Relaxed surfaces of SnKMgRbS4 (I222)

Miller indices refer to the conventional cell with roughly a = 7.9 Å, b = 7.9 Å, c = 6.5 Å. A slab's termination, or an adsorbate's site, needn't be the most stable one. Unless it was free, the lattice is the bulk crystal's, which may come from another functional.

A (110) slab (6 K, 6 Mg, 6 Rb, 24 S and 6 Sn atoms), relaxed in r2SCAN:
48
Lattice="6.6263 0 0 0 11.2492 0 0 0 32.7735" pbc="T T F"
Rb 6.623 2.815 8.186
K 6.613 8.515 8.437
S 5.199 5.708 8.909
S 1.562 11.245 8.934
Sn 3.223 0.033 10.691
S 4.837 1.833 10.718
Mg 3.405 5.656 10.67
S 1.654 3.852 10.767
Sn 0.074 5.66 10.817
S 1.677 7.457 10.79
S 4.832 9.485 10.789
Mg 6.547 0.044 10.863
S 1.703 0.042 12.575
S 5.044 5.643 12.563
K 0.007 2.874 13.59
Rb 3.32 2.861 13.559
K 3.308 8.479 13.56
Rb 6.622 8.479 13.579
S 5.041 0.07 14.56
S 1.718 5.687 14.581
Sn 0.002 0.066 16.382
Mg 3.316 0.065 16.373
S 1.596 1.881 16.37
S 4.909 3.867 16.404
Mg 0.003 5.683 16.4
Sn 3.315 5.682 16.392
S 4.908 7.498 16.378
S 1.595 9.499 16.396
S 5.032 0.061 18.193
S 1.728 5.678 18.213
Rb 0.006 2.887 19.215
K 3.321 2.874 19.184
Rb 3.309 8.518 19.194
K 6.621 8.519 19.213
S 1.731 0.105 20.21
S 5.016 5.707 20.198
Mg 3.233 5.705 21.911
Sn 3.387 0.088 21.957
S 4.967 1.896 22.006
S 1.519 7.513 21.984
S 4.99 9.54 21.983
Mg 0.092 0.092 22.104
S 1.524 3.915 22.055
Sn 6.537 5.715 22.082
S 4.875 5.753 23.84
S 1.886 0.04 23.865
K 3.299 8.483 24.337
Rb 3.31 2.934 24.588

A (110) slab (3 K, 3 Mg, 3 Rb, 12 S and 3 Sn atoms), relaxed in r2SCAN with the first 11 atoms held:
24
Lattice="6.5279 0 0 -3.1647 5.7094 0 0 0 31.7772" pbc="T T F"
S 0.851 1.496 12.578
K 4.065 1.451 13.575
Rb -0.782 4.306 13.575
S 2.497 4.371 14.571
Sn 6.475 0.031 16.387
S 2.32 0.482 16.401
S -0.81 2.325 16.372
Mg 1.628 2.886 16.387
S 2.506 4.366 18.203
Rb 4.038 1.467 19.199
K -0.808 4.321 19.199
Rb 4.076 1.429 8.002
K -0.802 4.299 8.361
S 0.805 1.431 8.808
Sn 1.636 2.86 10.745
S 4.042 3.348 10.69
S 0.927 5.232 10.678
Mg 6.504 0.037 10.813
S 0.799 1.549 20.115
S 3.984 3.428 21.854
S 0.888 5.206 21.851
Mg -0.054 0.106 22.036
Sn 1.629 2.919 21.973
S 0.854 1.582 23.773

A (010) slab (3 K, 3 Mg, 3 Rb, 12 S and 3 Sn atoms), relaxed in r2SCAN:
24
Lattice="6.6263 0 0 0 7.9325 0 0 0 26.4305" pbc="T T F"
S 5.054 1.376 7.999
S 1.573 6.557 7.999
Rb 3.313 3.966 9.149
Sn 0 0 9.168
Mg 3.313 0 9.153
K 0 3.966 9.498
S 1.607 1.313 10.442
S 5.019 6.619 10.442
S 4.902 2.672 11.945
S 1.724 5.261 11.945
Rb 0 0 13.215
K 3.313 0 13.215
Mg 0 3.966 13.215
Sn 3.313 3.966 13.215
S 1.724 2.672 14.486
S 4.902 5.261 14.486
S 5.019 1.313 15.988
S 1.607 6.619 15.988
K 0 3.966 16.933
Sn 0 0 17.263
Mg 3.313 0 17.277
Rb 3.313 3.966 17.281
S 1.573 1.376 18.432
S 5.054 6.557 18.432

A (100) slab (3 K, 3 Mg, 3 Rb, 12 S and 3 Sn atoms), relaxed in r2SCAN:
24
Lattice="6.6263 0 0 0 7.9762 0 0 0 26.4143" pbc="T T F"
S 1.608 1.355 7.989
S 5.019 6.621 7.989
Sn 0 0 9.155
Mg 3.313 0 9.172
Rb 0 3.988 9.189
K 3.313 3.988 9.447
S 5.034 1.311 10.452
S 1.592 6.665 10.452
S 1.715 2.702 11.93
S 4.912 5.274 11.93
K 0 0 13.207
Rb 3.313 0 13.207
Mg 0 3.988 13.207
Sn 3.313 3.988 13.207
S 4.912 2.702 14.484
S 1.715 5.274 14.484
S 1.592 1.311 15.962
S 5.034 6.665 15.962
K 3.313 3.988 16.968
Mg 3.313 0 17.243
Rb 0 3.988 17.225
Sn 0 0 17.259
S 5.019 1.355 18.426
S 1.608 6.621 18.426
